Relaxed point defects in HfTaN3 (Pnma)

Each is one defect in a periodic cell, named by the atoms that it adds and removes. Nearby atoms may have rearranged, and its site needn't be the most stable one. Unless it was free, the lattice is the bulk crystal's, which may come from another functional.

Sb in place of one Hf atom (Hf23N72SbTa24, charge +1), loosely relaxed in r2SCAN:
120
Lattice="5.7125 -9.2228 0 5.7125 9.2228 0 0 0 12.0294" pbc="T T T"
Ta 4.257 -3.843 0.601
Ta 4.291 -0.785 0.597
Ta 9.947 -0.768 0.573
Ta 4.29 2.316 0.597
Ta 9.946 2.303 0.576
Ta 4.256 5.38 0.6
N 6.433 -6.95 0.728
N 0.72 -0.741 0.725
N 6.444 -3.856 0.769
N 6.456 -0.771 0.765
N 6.455 2.307 0.765
N 6.443 5.391 0.768
N 3.023 -2.293 1.241
N 8.726 -2.321 1.218
N 3.046 0.765 1.213
N 8.737 0.768 1.218
N 3.024 3.826 1.241
N 8.726 3.856 1.216
Sb 1.121 0.764 2.222
Hf 6.605 -5.378 2.466
Hf 6.627 -2.307 2.455
Hf 6.642 0.768 2.461
Hf 6.627 3.841 2.455
Hf 6.605 6.911 2.463
N 4.869 -6.875 2.572
N 4.9 -3.842 2.606
N 4.912 -0.771 2.601
N 10.584 -0.81 2.57
N 4.91 2.305 2.601
N 4.9 5.375 2.606
N 7.751 -3.866 3.417
N 7.768 -0.775 3.417
N 2.026 -0.683 3.428
N 2.024 2.212 3.429
N 7.768 2.309 3.418
N 7.752 5.4 3.417
Hf 9.553 0.768 3.543
Hf 3.752 -5.376 3.58
Hf 3.771 -2.306 3.557
Hf 9.467 -2.31 3.579
Hf 3.799 0.767 3.62
Hf 3.77 3.842 3.557
N 5.895 -5.389 4.781
N 5.894 -2.309 4.785
N 5.882 0.768 4.783
N 5.892 3.844 4.786
N 5.894 6.923 4.781
N 5.826 -8.457 4.892
N 3.582 -0.786 5.245
N 3.582 2.323 5.245
N 3.596 -3.844 5.251
N 9.311 -0.782 5.253
N 9.311 2.318 5.254
N 3.596 5.381 5.25
Ta 7.083 -6.931 5.449
Ta 7.113 -3.848 5.424
Ta 1.371 -0.757 5.449
Ta 7.123 -0.769 5.414
Ta 7.123 2.306 5.415
Ta 7.112 5.382 5.424
Ta 4.311 -5.379 6.619
Ta 4.308 -2.31 6.609
Ta 4.322 0.766 6.628
Ta 10.025 0.766 6.588
Ta 4.308 3.846 6.609
Ta 4.311 6.914 6.619
N 7.827 -5.376 6.787
N 2.114 -2.314 6.787
N 7.826 -2.305 6.783
N 2.118 0.767 6.781
N 7.829 0.767 6.773
N 7.826 3.839 6.784
N 5.539 -3.842 7.244
N 5.531 -0.769 7.24
N 5.529 2.304 7.239
N 5.538 5.378 7.244
N 5.539 -6.904 7.253
N 5.539 8.439 7.254
Hf 7.666 -3.838 8.465
Hf 1.964 -0.788 8.452
Hf 7.67 -0.767 8.464
Hf 1.963 2.324 8.454
Hf 7.668 2.303 8.464
Hf 7.665 5.371 8.464
N 3.666 -5.378 8.622
N 3.672 -2.308 8.616
N 9.378 -2.309 8.622
N 3.673 0.768 8.615
N 9.383 0.769 8.613
N 3.672 3.843 8.618
N 6.53 -5.374 9.436
N 6.526 -2.301 9.436
N 0.819 0.768 9.387
N 6.525 0.767 9.433
N 6.525 3.838 9.437
N 6.53 6.911 9.435
Hf 4.806 -6.916 9.566
Hf 4.808 -3.843 9.581
Hf 4.811 -0.772 9.578
Hf 10.517 -0.772 9.564
Hf 4.812 2.306 9.579
Hf 4.808 5.376 9.581
N 2.684 -3.842 10.802
N 8.397 -3.846 10.804
N 2.681 -0.773 10.776
N 8.396 -0.771 10.807
N 2.681 2.308 10.779
N 8.397 2.307 10.806
N 10.686 0.767 11.242
N 4.986 -5.383 11.279
N 4.975 -2.306 11.275
Ta 1.465 0.767 11.305
N 4.976 0.765 11.278
N 4.974 3.839 11.277
N 4.984 6.917 11.278
Ta 7.174 -5.371 11.433
Ta 1.462 -2.317 11.429
Ta 7.162 -2.307 11.444
Ta 7.166 0.769 11.436
Ta 7.163 3.841 11.444

Sb in place of one Hf atom (Hf23N72SbTa24, charge -1), loosely relaxed in r2SCAN:
120
Lattice="5.7125 -9.2228 0 5.7125 9.2228 0 0 0 12.0294" pbc="T T T"
Ta 4.251 -3.829 0.591
Ta 4.273 -0.767 0.604
Ta 9.967 -0.787 0.578
Ta 4.272 2.305 0.603
Ta 9.967 2.326 0.579
Ta 4.25 5.367 0.59
N 6.433 -6.849 0.72
N 0.72 -0.834 0.717
N 6.438 -3.838 0.761
N 6.452 -0.763 0.764
N 6.451 2.302 0.764
N 6.438 5.378 0.761
N 3.034 -2.299 1.23
N 8.714 -2.328 1.181
N 3.043 0.768 1.215
N 8.763 0.769 1.226
N 3.034 3.836 1.228
N 8.713 3.865 1.18
Sb 1.044 0.768 2.328
Hf 6.582 -5.356 2.442
Hf 6.605 -2.303 2.443
Hf 6.63 0.768 2.444
Hf 6.604 3.84 2.443
Hf 6.582 6.893 2.441
N 4.861 -6.807 2.561
N 4.894 -3.833 2.6
N 10.572 -0.877 2.561
N 4.907 -0.762 2.605
N 4.907 2.3 2.605
N 4.894 5.367 2.6
N 7.761 -3.833 3.414
N 2.044 -0.779 3.444
N 7.775 -0.77 3.407
N 2.043 2.316 3.444
N 7.775 2.307 3.407
N 7.759 5.371 3.413
Hf 9.571 0.768 3.504
Hf 3.73 -5.359 3.572
Hf 3.749 -2.301 3.567
Hf 9.443 -2.328 3.57
Hf 3.786 0.769 3.617
Hf 3.748 3.838 3.569
N 5.876 -5.365 4.803
N 5.894 -2.299 4.783
N 5.895 0.769 4.773
N 5.893 3.836 4.783
N 5.876 6.902 4.802
N 5.857 -8.455 4.87
N 9.319 -0.776 5.239
N 9.32 2.316 5.239
N 3.596 -3.825 5.257
N 3.607 -0.765 5.266
N 3.607 2.304 5.266
N 3.596 5.365 5.258
Ta 7.102 -6.918 5.437
Ta 7.114 -3.849 5.417
Ta 1.39 -0.767 5.438
Ta 7.131 -0.768 5.395
Ta 7.131 2.306 5.395
Ta 7.114 5.388 5.417
Ta 4.316 -5.378 6.599
Ta 4.316 -2.299 6.614
Ta 4.324 0.768 6.636
Ta 10.029 0.768 6.576
Ta 4.317 3.837 6.615
Ta 4.316 6.915 6.599
N 7.832 -5.375 6.783
N 2.119 -2.311 6.783
N 7.835 -2.299 6.77
N 2.125 0.768 6.786
N 7.84 0.768 6.763
N 7.835 3.835 6.77
N 5.545 -3.833 7.245
N 5.544 5.372 7.245
N 5.545 -6.906 7.251
N 5.548 -0.764 7.252
N 5.548 2.302 7.252
N 5.545 8.445 7.251
Hf 7.673 -3.837 8.457
Hf 1.965 -0.774 8.462
Hf 7.672 -0.767 8.45
Hf 1.965 2.312 8.463
Hf 7.672 2.306 8.45
Hf 7.673 5.375 8.457
N 3.67 -5.372 8.606
N 3.67 -2.298 8.612
N 9.383 -2.312 8.606
N 3.675 0.769 8.618
N 9.387 0.77 8.605
N 3.671 3.836 8.613
N 6.529 -5.375 9.417
N 6.536 -2.299 9.427
N 0.823 0.769 9.417
N 6.54 0.769 9.426
N 6.536 3.838 9.427
N 6.528 6.914 9.416
Hf 4.809 -6.91 9.56
Hf 4.819 -3.838 9.576
Hf 4.823 -0.767 9.586
Hf 10.521 -0.775 9.559
Hf 4.823 2.304 9.586
Hf 4.818 5.375 9.574
N 2.683 -3.842 10.789
N 8.396 -3.841 10.789
N 2.675 -0.766 10.785
N 8.404 -0.764 10.797
N 2.676 2.305 10.785
N 8.403 2.303 10.796
N 4.967 -5.366 11.238
N 4.967 6.903 11.238
N 4.975 -2.297 11.254
N 4.979 0.769 11.253
N 10.701 0.769 11.264
N 4.976 3.835 11.255
Ta 7.16 -5.372 11.414
Ta 1.448 -2.315 11.412
Ta 7.169 -2.308 11.439
Ta 1.444 0.769 11.382
Ta 7.17 0.769 11.425
Ta 7.169 3.844 11.439

Sb in place of one Hf atom (Hf23N72SbTa24, atomic moments summing to 0.8 μB), loosely relaxed in r2SCAN:
120
Lattice="5.7125 -9.2228 0 5.7125 9.2228 0 0 0 12.0294" pbc="T T T"
Ta 4.255 -3.839 0.599
Ta 4.286 -0.774 0.602
Ta 9.959 -0.777 0.58
Ta 4.285 2.311 0.602
Ta 9.961 2.315 0.58
Ta 4.255 5.375 0.597
N 6.438 -6.904 0.721
N 0.724 -0.781 0.722
N 6.443 -3.848 0.766
N 6.456 -0.768 0.766
N 6.457 2.306 0.765
N 6.443 5.387 0.767
N 3.032 -2.295 1.236
N 8.72 -2.325 1.201
N 3.046 0.768 1.222
N 8.752 0.768 1.223
N 3.032 3.83 1.236
N 8.72 3.861 1.201
Sb 1.099 0.77 2.267
Hf 6.597 -5.367 2.455
Hf 6.621 -2.305 2.451
Hf 6.644 0.768 2.453
Hf 6.619 3.842 2.451
Hf 6.597 6.905 2.456
N 4.867 -6.837 2.566
N 4.9 -3.836 2.604
N 10.577 -0.851 2.566
N 4.913 -0.768 2.604
N 4.913 2.303 2.604
N 4.899 5.37 2.604
N 7.76 -3.851 3.418
N 7.775 -0.772 3.415
N 2.042 -0.731 3.438
N 2.042 2.267 3.438
N 7.775 2.309 3.414
N 7.759 5.387 3.418
Hf 9.574 0.767 3.524
Hf 3.744 -5.368 3.578
Hf 3.763 -2.304 3.567
Hf 9.455 -2.321 3.577
Hf 3.797 0.768 3.622
Hf 3.762 3.838 3.567
N 5.888 -5.377 4.794
N 5.896 -2.304 4.787
N 5.891 0.768 4.778
N 5.896 3.84 4.787
N 5.888 6.914 4.792
N 5.843 -8.455 4.883
N 9.318 -0.78 5.249
N 9.318 2.316 5.249
N 3.599 -3.835 5.257
N 3.599 -0.775 5.26
N 3.598 2.313 5.259
N 3.599 5.372 5.258
Ta 7.095 -6.926 5.441
Ta 7.115 -3.848 5.422
Ta 1.383 -0.76 5.441
Ta 7.13 -0.769 5.406
Ta 7.13 2.305 5.405
Ta 7.116 5.386 5.422
Ta 4.315 -5.379 6.61
Ta 4.315 -2.304 6.614
Ta 4.326 0.769 6.635
Ta 10.031 0.768 6.585
Ta 4.316 3.84 6.614
Ta 4.315 6.915 6.612
N 7.831 -5.376 6.785
N 2.118 -2.312 6.786
N 7.832 -2.302 6.778
N 2.124 0.768 6.783
N 7.837 0.768 6.768
N 7.832 3.837 6.778
N 5.543 -3.838 7.247
N 5.542 -0.766 7.25
N 5.543 2.303 7.249
N 5.543 5.375 7.247
N 5.544 -6.905 7.255
N 5.543 8.442 7.256
Hf 7.67 -3.837 8.461
Hf 1.964 -0.781 8.456
Hf 7.671 -0.768 8.459
Hf 1.967 2.319 8.456
Hf 7.672 2.305 8.458
Hf 7.669 5.375 8.462
N 3.668 -5.374 8.615
N 3.672 -2.302 8.616
N 9.381 -2.31 8.616
N 3.675 0.768 8.618
N 9.385 0.769 8.61
N 3.673 3.841 8.616
N 6.53 -5.375 9.428
N 6.531 -2.301 9.434
N 0.822 0.77 9.401
N 6.532 0.769 9.432
N 6.531 3.838 9.434
N 6.53 6.913 9.429
Hf 4.805 -6.912 9.563
Hf 4.813 -3.84 9.581
Hf 4.817 -0.77 9.584
Hf 10.519 -0.773 9.566
Hf 4.815 2.306 9.583
Hf 4.813 5.377 9.581
N 2.684 -3.84 10.798
N 8.397 -3.844 10.797
N 2.681 -0.77 10.782
N 8.4 -0.768 10.801
N 2.681 2.306 10.782
N 8.399 2.305 10.803
N 4.978 -5.375 11.26
N 4.977 -2.301 11.269
Ta 1.457 0.767 11.337
N 4.979 0.769 11.269
N 10.693 0.769 11.252
N 4.978 3.837 11.27
N 4.978 6.911 11.262
Ta 7.17 -5.371 11.424
Ta 1.456 -2.314 11.424
Ta 7.168 -2.307 11.443
Ta 7.171 0.767 11.432
Ta 7.169 3.843 11.443

V in place of one Hf atom (Hf23N72Ta24V, charge +1), loosely relaxed in r2SCAN:
120
Lattice="5.7125 -9.2228 0 5.7125 9.2228 0 0 0 12.0294" pbc="T T T"
Ta 4.273 -3.856 0.596
Ta 4.272 -0.774 0.582
Ta 9.983 -0.755 0.606
Ta 4.271 2.309 0.583
Ta 9.983 2.289 0.607
Ta 4.273 5.39 0.594
N 6.449 -6.971 0.821
N 6.454 -3.848 0.765
N 6.455 -0.772 0.762
N 0.735 -0.723 0.813
N 6.455 2.308 0.761
N 6.455 5.384 0.764
N 3.029 -2.305 1.237
N 8.756 -2.301 1.243
N 3.026 0.767 1.196
N 8.745 0.767 1.242
N 3.027 3.839 1.237
N 8.757 3.835 1.246
Hf 6.612 -5.42 2.442
Hf 6.613 6.962 2.442
Hf 6.631 -2.321 2.456
V 0.888 0.778 2.483
Hf 6.619 0.769 2.461
Hf 6.63 3.86 2.455
N 4.926 -6.943 2.605
N 4.906 -3.854 2.6
N 4.89 -0.771 2.585
N 10.635 -0.746 2.603
N 4.89 2.305 2.584
N 4.905 5.388 2.599
N 7.758 -3.873 3.413
N 7.763 -0.774 3.419
N 1.969 -0.646 3.365
N 1.967 2.183 3.364
N 7.764 2.31 3.419
N 7.757 5.409 3.414
Hf 3.769 -2.32 3.536
Hf 3.698 0.767 3.506
Hf 3.77 3.854 3.534
Hf 3.767 -5.383 3.58
Hf 9.478 -2.305 3.579
Hf 9.498 0.767 3.573
N 5.867 -8.455 4.766
N 5.894 -5.397 4.772
N 5.889 -2.315 4.781
N 5.881 0.767 4.782
N 5.89 3.85 4.78
N 5.893 6.932 4.772
N 3.599 -3.861 5.243
N 3.557 -0.786 5.189
N 3.556 2.321 5.188
N 3.599 5.395 5.243
N 9.305 -0.767 5.263
N 9.305 2.303 5.263
Ta 7.095 -6.922 5.416
Ta 7.121 -3.843 5.418
Ta 1.382 -0.765 5.413
Ta 7.106 -0.767 5.42
Ta 7.106 2.303 5.419
Ta 7.121 5.38 5.418
Ta 4.314 -5.388 6.62
Ta 4.309 -2.317 6.595
Ta 4.3 0.767 6.571
Ta 10.008 0.768 6.623
Ta 4.309 3.851 6.595
Ta 4.313 6.922 6.621
N 7.83 -5.383 6.773
N 2.118 -2.306 6.774
N 7.826 -2.308 6.783
N 2.114 0.766 6.765
N 7.819 0.767 6.788
N 7.826 3.843 6.783
N 5.546 -6.925 7.234
N 5.537 -3.846 7.234
N 5.512 -0.768 7.21
N 5.513 2.303 7.209
N 5.536 5.381 7.235
N 5.544 8.46 7.235
Hf 7.673 -3.842 8.46
Hf 1.955 -0.77 8.461
Hf 7.676 -0.769 8.469
Hf 1.957 2.303 8.462
Hf 7.678 2.303 8.468
Hf 7.673 5.376 8.46
N 3.678 -5.385 8.62
N 3.673 -2.314 8.61
N 9.39 -2.303 8.621
N 3.667 0.767 8.602
N 9.387 0.767 8.622
N 3.673 3.849 8.609
N 6.538 -5.376 9.433
N 6.532 -2.303 9.43
N 0.824 0.768 9.443
N 6.529 0.769 9.424
N 6.533 3.837 9.429
N 6.538 6.91 9.434
Hf 4.821 -6.921 9.592
Hf 4.819 -3.845 9.578
Hf 4.807 -0.769 9.566
Hf 10.534 -0.768 9.592
Hf 4.806 2.303 9.565
Hf 4.819 5.378 9.576
N 2.694 -3.848 10.81
N 8.404 -3.84 10.809
N 2.686 -0.774 10.813
N 8.404 -0.768 10.803
N 2.684 2.308 10.814
N 8.404 2.303 10.805
N 5.004 -5.401 11.288
N 4.981 -2.313 11.267
N 4.983 0.767 11.26
N 10.702 0.767 11.277
N 4.981 3.845 11.266
N 5.002 6.932 11.286
Ta 7.204 -5.369 11.437
Ta 1.49 -2.321 11.437
Ta 7.164 -2.297 11.44
Ta 7.168 0.766 11.436
Ta 7.165 3.832 11.439
Ta 1.465 0.764 11.475

V in place of one Hf atom (Hf23N72Ta24V, charge -1, atomic moments summing to 1.8 μB), loosely relaxed in r2SCAN:
120
Lattice="5.7125 -9.2228 0 5.7125 9.2228 0 0 0 12.0294" pbc="T T T"
Ta 4.273 -3.856 0.595
Ta 4.275 -0.768 0.571
Ta 9.987 -0.752 0.613
Ta 4.275 2.304 0.571
Ta 9.987 2.288 0.613
Ta 4.273 5.392 0.595
N 6.447 -6.937 0.798
N 6.454 -3.842 0.765
N 6.452 -0.769 0.758
N 0.735 -0.75 0.799
N 6.452 2.304 0.758
N 6.454 5.378 0.765
N 3.036 -2.312 1.219
N 8.745 -2.306 1.232
N 3.113 0.767 1.152
N 8.734 0.767 1.235
N 3.036 3.845 1.22
N 8.745 3.84 1.232
Hf 6.613 3.86 2.45
Hf 6.609 -5.442 2.458
Hf 6.614 -2.325 2.45
V 0.682 0.767 2.489
Hf 6.591 0.767 2.456
Hf 6.61 6.977 2.458
N 4.878 -6.919 2.611
N 4.896 -3.847 2.602
N 4.889 -0.776 2.589
N 10.591 -0.77 2.611
N 4.888 2.309 2.588
N 4.896 5.381 2.603
N 7.748 -3.87 3.413
N 7.742 -0.775 3.418
N 1.991 -0.692 3.393
N 1.989 2.226 3.393
N 7.741 2.309 3.418
N 7.749 5.404 3.413
Hf 3.751 -2.302 3.544
Hf 3.652 0.767 3.483
Hf 3.75 3.836 3.543
Hf 3.746 -5.375 3.57
Hf 9.458 -2.313 3.57
Hf 9.451 0.767 3.574
N 5.847 -8.456 4.818
N 5.892 -5.393 4.786
N 5.892 -2.318 4.789
N 5.891 0.767 4.797
N 5.892 3.852 4.788
N 5.892 6.927 4.786
N 3.598 -3.852 5.243
N 3.582 -0.783 5.214
N 3.581 2.319 5.214
N 3.598 5.388 5.243
N 9.3 -0.775 5.255
N 9.3 2.311 5.255
Ta 7.105 -6.924 5.401
Ta 7.123 -3.847 5.424
Ta 1.393 -0.764 5.401
Ta 7.108 -0.771 5.426
Ta 7.108 2.306 5.425
Ta 7.123 5.383 5.424
Ta 4.318 -5.387 6.618
Ta 4.314 -2.311 6.596
Ta 4.298 0.767 6.552
Ta 10.027 0.767 6.608
Ta 4.314 3.844 6.596
Ta 4.318 6.921 6.618
N 7.836 -5.385 6.777
N 2.123 -2.304 6.777
N 7.836 -2.313 6.786
N 2.12 0.767 6.765
N 7.841 0.767 6.783
N 7.836 3.846 6.786
N 5.542 -3.847 7.238
N 5.531 -0.77 7.216
N 5.531 2.306 7.216
N 5.542 5.382 7.238
N 5.541 -6.917 7.251
N 5.541 8.453 7.251
Hf 7.684 -3.844 8.465
Hf 1.962 -0.766 8.465
Hf 7.688 -0.768 8.467
Hf 1.963 2.301 8.465
Hf 7.689 2.303 8.467
Hf 7.684 5.379 8.465
N 3.686 -5.382 8.621
N 3.682 -2.311 8.608
N 9.399 -2.305 8.621
N 3.68 0.767 8.593
N 9.401 0.768 8.624
N 3.682 3.847 8.608
N 6.545 -5.378 9.435
N 6.544 -2.305 9.424
N 6.552 0.768 9.403
N 6.544 3.84 9.424
N 6.545 6.914 9.435
N 0.833 0.768 9.451
Hf 4.827 -6.921 9.595
Hf 4.826 -3.843 9.579
Hf 4.823 -0.765 9.561
Hf 10.54 -0.768 9.595
Hf 4.823 2.299 9.561
Hf 4.826 5.377 9.579
N 2.691 -3.847 10.801
N 8.404 -3.841 10.801
N 2.702 -0.775 10.815
N 8.406 -0.768 10.799
N 2.702 2.31 10.815
N 8.406 2.303 10.799
N 5.014 0.767 11.221
N 4.997 -5.393 11.278
N 4.991 -2.323 11.251
N 10.7 0.767 11.278
N 4.992 3.856 11.252
N 4.997 6.926 11.278
Ta 7.196 -5.379 11.447
Ta 1.483 -2.31 11.446
Ta 7.17 -2.303 11.439
Ta 7.174 0.766 11.43
Ta 7.17 3.837 11.439
Ta 1.454 0.767 11.513

V in place of one Hf atom (Hf23N72Ta24V, atomic moments summing to 0.9 μB), loosely relaxed in r2SCAN:
120
Lattice="5.7125 -9.2228 0 5.7125 9.2228 0 0 0 12.0294" pbc="T T T"
Ta 4.275 -3.858 0.596
Ta 4.266 -0.772 0.582
Ta 9.991 -0.75 0.613
Ta 4.266 2.307 0.582
Ta 9.991 2.286 0.613
Ta 4.275 5.391 0.596
N 6.444 -6.944 0.799
N 6.456 -3.844 0.767
N 6.454 -0.772 0.763
N 0.732 -0.745 0.798
N 6.454 2.307 0.763
N 6.456 5.38 0.767
N 3.036 -2.31 1.233
N 8.759 -2.301 1.242
N 3.029 0.767 1.178
N 8.743 0.767 1.239
N 3.034 3.844 1.234
N 8.758 3.835 1.243
V 0.823 0.769 2.44
Hf 6.619 -5.438 2.454
Hf 6.628 -2.326 2.457
Hf 6.608 0.768 2.462
Hf 6.626 3.861 2.456
Hf 6.621 6.974 2.454
N 4.914 -6.939 2.607
N 4.907 -3.853 2.602
N 4.885 -0.77 2.585
N 10.626 -0.751 2.607
N 4.885 2.303 2.585
N 4.906 5.388 2.602
N 7.759 -3.871 3.415
N 7.757 -0.773 3.419
N 1.982 -0.663 3.383
N 1.981 2.198 3.383
N 7.757 2.308 3.418
N 7.759 5.405 3.415
Hf 3.763 -2.317 3.539
Hf 3.674 0.767 3.507
Hf 3.764 3.852 3.538
Hf 3.765 -5.384 3.575
Hf 9.476 -2.304 3.576
Hf 9.489 0.767 3.572
N 5.851 -8.456 4.788
N 5.891 -5.391 4.78
N 5.891 -2.317 4.783
N 5.883 0.767 4.79
N 5.892 3.851 4.782
N 5.89 6.926 4.779
N 3.599 -3.859 5.245
N 3.573 -0.79 5.205
N 3.573 2.326 5.203
N 3.599 5.394 5.245
N 9.301 -0.771 5.26
N 9.301 2.307 5.259
Ta 7.099 -6.929 5.391
Ta 7.122 -3.848 5.419
Ta 1.386 -0.76 5.391
Ta 7.107 -0.77 5.423
Ta 7.107 2.305 5.422
Ta 7.122 5.384 5.419
Ta 4.318 -5.387 6.62
Ta 4.313 -2.313 6.596
Ta 4.301 0.768 6.563
Ta 10.02 0.768 6.616
Ta 4.313 3.847 6.596
Ta 4.318 6.921 6.62
N 7.833 -5.385 6.772
N 2.121 -2.303 6.773
N 7.829 -2.311 6.786
N 2.119 0.766 6.758
N 7.826 0.766 6.786
N 7.829 3.845 6.785
N 5.543 -6.922 7.241
N 5.539 -3.847 7.238
N 5.523 -0.769 7.216
N 5.523 2.305 7.216
N 5.539 5.382 7.238
N 5.542 8.457 7.241
Hf 7.674 -3.845 8.461
Hf 1.955 -0.768 8.457
Hf 7.679 -0.77 8.469
Hf 1.957 2.302 8.456
Hf 7.681 2.304 8.468
Hf 7.674 5.379 8.461
N 3.678 -5.382 8.621
N 3.674 -2.312 8.609
N 9.39 -2.305 8.621
N 3.671 0.767 8.597
N 9.389 0.767 8.621
N 3.675 3.848 8.609
N 6.539 -5.378 9.433
N 6.534 -2.304 9.431
N 0.828 0.768 9.441
N 6.534 0.769 9.422
N 6.534 3.839 9.43
N 6.539 6.913 9.434
Hf 4.82 -6.921 9.593
Hf 4.82 -3.844 9.579
Hf 4.81 -0.767 9.564
Hf 10.534 -0.768 9.593
Hf 4.808 2.301 9.564
Hf 4.82 5.377 9.579
N 2.691 -3.846 10.809
N 8.403 -3.842 10.809
N 2.688 -0.773 10.809
N 8.403 -0.769 10.804
N 2.687 2.308 10.809
N 8.401 2.304 10.805
N 4.998 -5.392 11.28
N 4.983 -2.311 11.264
N 4.99 0.767 11.253
N 10.701 0.767 11.27
N 4.982 3.844 11.263
N 4.998 6.924 11.28
Ta 7.196 -5.375 11.44
Ta 1.483 -2.314 11.439
Ta 7.167 -2.302 11.441
Ta 7.171 0.766 11.438
Ta 7.167 3.837 11.44
Ta 1.456 0.766 11.484
